Relaxed structures: amorphous Co50Fe26B15Hf9

A learned potential made each cell by melting and quenching, and DFT then relaxed it at 0 K.

A cell of the glass, with its volume free (B15Co49Fe26Hf9), relaxed in r2SCAN:
99
Lattice="10.3585 0 0 0 10.3585 0 0 0 10.3585" pbc="T T T"
B 9.211 2.768 0.115
Co 9.805 8.609 0.086
Co 9.803 0.697 0.296
Co 5.99 3.382 0.347
Fe 7.469 9.795 0.542
Co 4.77 9.681 0.603
Co 4.586 5.418 0.763
Co 6.873 5.793 0.863
B 7.835 7.603 1.049
Co 7.816 1.838 1.21
Co 9.488 6.328 1.393
Fe 3.831 3.311 1.472
Co 8.357 4.156 1.464
Hf 1.748 5.17 1.478
Fe 3.857 7.407 1.603
Fe 3.327 1.045 1.669
Co 1.028 7.825 1.722
B 10.336 9.587 1.699
Co 5.578 1.409 1.803
Co 10.277 2.732 1.799
Co 1.125 0.712 2.008
Fe 6.204 8.166 2.204
B 9.309 0.537 2.408
B 5.548 6.162 2.522
Fe 8.82 8.543 2.628
B 5.011 9.942 2.631
Co 3.061 9.368 2.765
Co 7.102 10.331 2.828
Hf 6.102 3.659 2.94
Co 2.136 2.865 3.111
Fe 7.678 6.302 3.122
Co 3.866 5.189 3.207
Co 8.374 2.155 3.401
Co 2.223 7.324 3.527
B 2.276 0.662 3.634
Hf 9.753 4.338 3.785
Co 10.26 6.884 3.785
Fe 0.715 9.342 3.794
Co 4.228 1.196 3.9
Fe 0.314 1.549 4.081
Co 1.871 5.26 4.273
Hf 4.537 7.572 4.427
Fe 8.655 10.219 4.476
Co 5.925 5.534 4.618
Fe 5.718 9.869 4.67
Co 6.592 1.677 4.841
Co 3.865 3.372 4.82
Co 7.144 8.038 4.897
Fe 7.494 3.847 5.194
Co 2.333 1.418 5.476
Co 9.433 8.184 5.531
Co 3.074 9.584 5.456
Fe 1.358 3.546 5.635
Co 8.327 5.993 5.573
Co 9.065 1.918 5.651
Co 1.608 7.747 5.751
Fe 0.386 5.862 6.031
Fe 0.131 10.197 6.111
Co 5.455 3.823 6.472
Hf 3.275 5.434 6.532
Co 9.49 3.94 6.627
Fe 7.451 10.264 6.621
Hf 4.774 1.11 6.687
Co 6.059 6.403 6.72
Fe 5.321 8.731 6.937
B 1.583 9.294 7.099
Fe 0.852 1.96 7.201
Fe 7.421 2.464 7.196
B 7.326 4.693 7.177
Co 7.873 7.872 7.301
B 9.146 1.013 7.494
Co 3.057 2.87 7.47
B 1.461 6.568 7.821
Fe 3.091 8.172 7.765
B 4.558 6.826 7.885
Co 0.072 8.076 7.879
Co 2.563 0.389 7.96
Fe 9.479 5.726 8.007
Co 1.287 4.516 8.257
B 7.341 6.071 8.256
Fe 0.294 0.033 8.598
Co 5.657 2.668 8.598
Co 9.686 2.796 8.58
Co 8.491 9.528 8.731
Co 6.08 10.334 8.749
Co 5.528 5.177 8.774
B 4.199 9.746 8.796
Fe 7.915 1.436 9.223
Fe 7.792 4.211 9.279
Fe 3.618 3.955 9.413
Fe 3.072 6.363 9.384
Co 8.494 6.975 9.62
Hf 5.864 7.772 9.602
Co 4.093 1.37 9.753
Co 0.778 6.718 9.821
Hf 1.539 2.275 10.08
Co 10.116 4.586 10.229
B 6.131 1.271 10.285
Hf 2.215 9.36 10.34

A cell of the glass, with its volume free (B15Co51Fe26Hf9), relaxed in r2SCAN:
101
Lattice="10.4145 0 0 0 10.4145 0 0 0 10.4145" pbc="T T T"
Co 8.558 0.154 0.032
Co 8.331 2.756 0.077
Hf 6.088 9.665 0.112
B 4.698 2.792 0.288
Fe 2.449 0.921 0.417
Co 6.252 4.283 0.364
Co 6.396 1.723 0.829
B 3.249 6.475 0.793
Co 3.661 4.408 0.872
B 4.464 1.128 1.036
Fe 1.463 5.444 0.987
Fe 2.153 8.283 1.072
Co 1.246 2.757 1.247
Co 4.549 8.03 1.331
Co 10.018 6.932 1.429
Co 9.825 4.412 1.505
B 3.691 9.918 1.487
Co 9.774 9.255 1.61
Fe 9.805 1.569 1.923
Co 7.923 5.949 1.907
Fe 7.604 8.358 1.852
Co 1.295 0.016 2.187
Co 7.685 0.462 2.308
Hf 5.516 5.875 2.253
Co 4.843 2.971 2.422
Co 5.401 0.034 2.551
Hf 7.556 3.406 2.642
Fe 3.004 6.255 2.819
Fe 3.294 1.161 2.914
Fe 2.259 3.824 2.969
Co 1.046 8.208 3.059
Co 3.604 8.804 3.347
Fe 0.718 5.943 3.415
B 9.041 5.325 3.462
Co 10.26 3.667 3.58
Co 9.008 7.401 3.567
B 4.128 4.529 3.798
Co 1.149 1.657 3.89
Hf 6.281 8.538 4.095
Hf 9.418 9.876 4.076
Co 9.037 1.829 4.186
Fe 6.599 1.33 4.405
B 2.418 7.494 4.419
Co 7.324 5.865 4.526
Co 1.981 9.97 4.53
Co 5.873 3.823 4.586
Co 3.541 2.759 4.677
Fe 4.487 6.399 4.807
Co 4.403 0.226 4.885
Fe 2.442 5.131 5.067
Co 0.313 8 5.211
Co 9.848 5.637 5.386
Co 0.976 3.426 5.536
B 4.307 4.394 5.724
Fe 8.381 8.067 5.949
Fe 0.146 1.02 6.026
Hf 8.343 3.39 5.982
Fe 3.873 8.433 5.955
Co 2.468 1.382 6.149
Co 8.073 0.458 6.231
Co 2.042 6.984 6.283
B 8.098 5.929 6.372
Co 6.039 9.777 6.358
Fe 6.178 7.256 6.483
Co 1.536 9.406 6.649
Fe 6.127 4.952 6.715
Hf 5.399 2.174 6.793
Co 2.985 3.699 7.095
Co 4.052 5.969 7.314
Co 10.2 7.184 7.32
Co 1.198 5.158 7.428
Co 3.805 10.232 7.422
B 9.25 1.583 7.574
Co 0.644 2.633 7.709
Co 9.386 4.924 7.779
B 3.272 1.927 7.934
Hf 9.757 9.649 7.944
Fe 7.871 6.714 8.237
B 5.656 10.365 8.239
Fe 5.026 8.216 8.339
Co 7.293 9.031 8.274
Fe 1.855 0.496 8.492
B 9.107 3.015 8.522
Co 7.222 3.832 8.465
Fe 7.472 1.219 8.599
Hf 2.222 7.768 8.643
Co 4.669 3.978 8.884
B 6.229 5.479 8.938
Fe 4.612 1.297 9.313
Co 2.494 5.23 9.296
B 6.109 2.634 9.469
Co 2.416 2.863 9.496
Co 0.077 6.413 9.506
Co 0.236 4.003 9.702
Fe 10.406 1.562 9.836
Fe 4.584 6.327 9.788
Co 3.546 9.503 9.836
Fe 8.467 5.227 10.135
Fe 8.867 8.104 10.058
Co 0.741 9.603 10.149
Co 6.707 7.002 10.32

A cell of the glass, with its volume free (B15Co49Fe26Hf9), relaxed in r2SCAN:
99
Lattice="10.3564 0 0 0 10.3564 0 0 0 10.3564" pbc="T T T"
Hf 0.077 0.524 0.019
Co 2.833 1.058 0.017
Co 8.135 7.165 0.146
Co 1.953 8.817 0.058
Fe 6.642 3.406 0.228
Co 6.062 5.942 0.284
B 9.534 5.621 0.799
Co 2.693 4.624 0.865
Fe 3.751 7.089 0.972
Fe 5.785 8.45 1.116
Hf 9.212 3.253 1.241
Co 1.255 6.593 1.246
Co 10.209 8.626 1.17
Co 7.659 1.308 1.265
Co 1.356 2.535 1.43
Co 8.03 9.344 1.453
Co 4.791 4.454 1.695
Co 3.749 9.922 1.654
B 7.172 7.049 1.875
Fe 3.709 2.198 2.018
Co 7.289 4.913 2.096
Co 1.615 0.269 2.172
Co 9.766 0.854 2.407
Co 0.766 4.745 2.402
Fe 9.12 6.804 2.392
Fe 2.093 8.206 2.568
Fe 5.947 0.104 2.654
Fe 6.077 2.618 2.674
Co 5.463 6.526 2.702
B 2.26 3.516 3.11
Fe 3.02 5.745 3.121
Fe 4.459 8.548 3.299
B 5.728 4.67 3.512
Fe 0.244 2.77 3.585
Co 7.307 8.254 3.569
Fe 8.211 2.449 3.674
Co 7.974 0.127 3.77
Fe 9.073 4.746 3.784
Hf 10.135 8.942 3.783
Co 0.541 6.471 3.877
Co 2.605 9.854 4.142
Co 4.433 0.983 4.153
Fe 4.114 3.498 4.156
Co 7.121 6.008 4.341
B 6.453 1.459 4.449
Co 2.129 1.886 4.53
B 5.699 7.486 4.496
B 8.815 7.007 4.623
Co 10.05 0.824 4.863
Co 4.634 5.796 5
Co 2.451 7.306 4.969
B 9.321 3.332 5.266
Co 6.247 9.779 5.359
Hf 1.603 4.606 5.488
Fe 4.25 8.601 5.641
B 0.462 2.428 5.709
Hf 6.752 3.872 5.655
B 3.61 2.238 5.788
Fe 8 1.446 5.967
Co 10.347 7.27 6.002
Fe 1.418 9.226 6.023
Co 8.633 9.081 6.079
Fe 8.962 5.418 6.166
Co 3.21 0.359 6.339
Co 5.509 1.545 6.289
Co 4.272 3.857 6.727
Hf 6.52 7.293 6.673
B 1.733 7.029 6.942
Co 1.919 2.485 7.069
Fe 3.61 6.1 7.09
Co 9.583 3.224 7.199
Hf 10.19 0.556 7.367
Fe 3.078 8.421 7.731
Fe 5.074 9.884 7.667
Co 7.35 0.116 7.803
Co 0.536 5.634 7.843
Co 8.746 7.169 7.913
Co 0.66 8.389 8.124
Co 3.889 1.902 8.181
Co 6.278 2.665 8.17
Co 2.199 0.152 8.405
Fe 5.554 4.91 8.43
Co 2.704 4.31 8.536
B 6.906 6.684 8.944
Co 4.865 7.192 8.943
Hf 8.458 4.799 8.976
Fe 8.34 1.969 9.072
Co 0.56 2.621 9.059
Co 9.04 9.14 9.194
Fe 2.322 6.588 9.297
Fe 6.693 8.751 9.29
Co 4.121 9.252 9.743
Co 10.3 7.008 9.793
B 7.859 0.11 9.99
Co 4.384 3.281 10.005
B 4.115 5.441 9.963
B 2.326 2.976 10.051
Fe 0.703 4.643 10.113
Hf 5.559 0.893 10.222

A cell of the glass, with its volume free (B15Co51Fe26Hf9), relaxed in r2SCAN:
101
Lattice="10.431 0 0 0 10.431 0 0 0 10.431" pbc="T T T"
Fe 4.446 3.364 0.178
Co 0.32 4.235 0.215
Fe 6.788 2.97 0.263
Fe 2.612 5.347 0.333
Hf 5.23 0.595 0.512
B 2.427 3.306 0.494
Co 0.338 0.834 0.76
Co 2.449 7.717 0.775
Co 4.708 8.506 0.931
Hf 8.441 5.074 1.098
Co 2.66 10.139 1.338
Fe 6.882 7.242 1.652
Co 5.802 4.888 1.783
Co 7.102 9.606 1.805
Fe 0.944 2.789 1.883
B 5.225 2.922 1.939
Co 9.815 7.358 1.957
Co 9.544 9.577 2.014
Co 3.295 1.864 2.096
Hf 8.617 1.544 2.247
Co 3.451 4.245 2.259
B 3.331 8.468 2.443
Fe 4.179 6.504 2.522
Hf 1.276 5.736 2.693
Co 1.298 8.89 2.724
Co 6.027 1.414 2.876
Co 9.626 3.776 3.103
Co 1.129 0.777 3.233
Fe 6.939 3.602 3.304
Co 5.42 8.403 3.269
Co 8.94 5.926 3.587
B 4.936 4.907 3.7
Co 8.18 8.143 3.68
Fe 6.616 6.135 3.781
Hf 3.939 10.351 3.894
Fe 4.399 2.897 4.019
Co 1.946 3.368 4.041
Co 7.066 10.236 4.142
Co 0.209 7.549 4.252
Co 2.903 7.709 4.274
Fe 9.477 10.162 4.326
Co 10.4 2.303 4.679
Fe 8.116 2.122 4.816
Co 3.248 5.155 4.82
B 6.536 8.081 4.858
Co 0.306 4.839 5.077
Fe 1.449 9.414 5.161
Fe 5.901 1.575 5.294
Co 8.362 4.444 5.302
Fe 2.269 1.522 5.406
Fe 5.907 4.448 5.546
B 9.525 6.466 5.535
Co 4.936 6.942 5.452
B 7.857 8.953 5.63
Co 7.548 6.829 6.056
Co 5.928 9.507 6.132
Co 0.106 0.606 6.221
Co 9.655 8.508 6.227
Hf 1.448 6.722 6.413
Fe 4.02 3.15 6.512
Fe 8.135 0.4 6.593
Co 4.195 0.777 6.566
Co 1.721 3.682 6.687
Co 7.012 2.758 6.971
Hf 3.495 8.808 6.985
B 5.997 5.877 7.116
Hf 9.593 2.947 7.244
B 7.465 4.809 7.164
Co 3.899 5.598 7.153
B 6.166 0.886 7.251
Co 9.421 5.519 7.262
Co 2 1.056 7.709
Co 5.692 7.667 7.766
Co 0.943 9.36 7.752
Co 7.879 8.884 7.947
Co 5.758 4.243 8.308
Co 9.934 7.587 8.37
Fe 1.035 5.162 8.508
Co 5.415 9.982 8.471
B 3.751 0.572 8.563
Co 9.872 0.556 8.635
Fe 7.578 6.448 8.639
Co 5.076 2.037 8.658
Fe 3.22 3.906 8.736
Co 7.461 1.384 8.835
Fe 3.093 6.818 8.949
B 1.465 7.868 8.975
Co 8.188 4.146 9.067
Fe 1.025 2.582 9.231
B 9.484 5.728 9.345
B 4.52 8.262 9.29
B 1.287 0.308 9.502
Co 2.891 9.444 9.479
Hf 5.306 6.02 10.039
Fe 6.558 8.621 9.967
Co 2.867 1.514 10.094
Fe 9.226 2.403 10.212
Co 0.456 9.044 10.331
Co 0.554 6.587 10.424
Fe 8.741 7.713 10.365
Fe 8.455 10.271 10.385
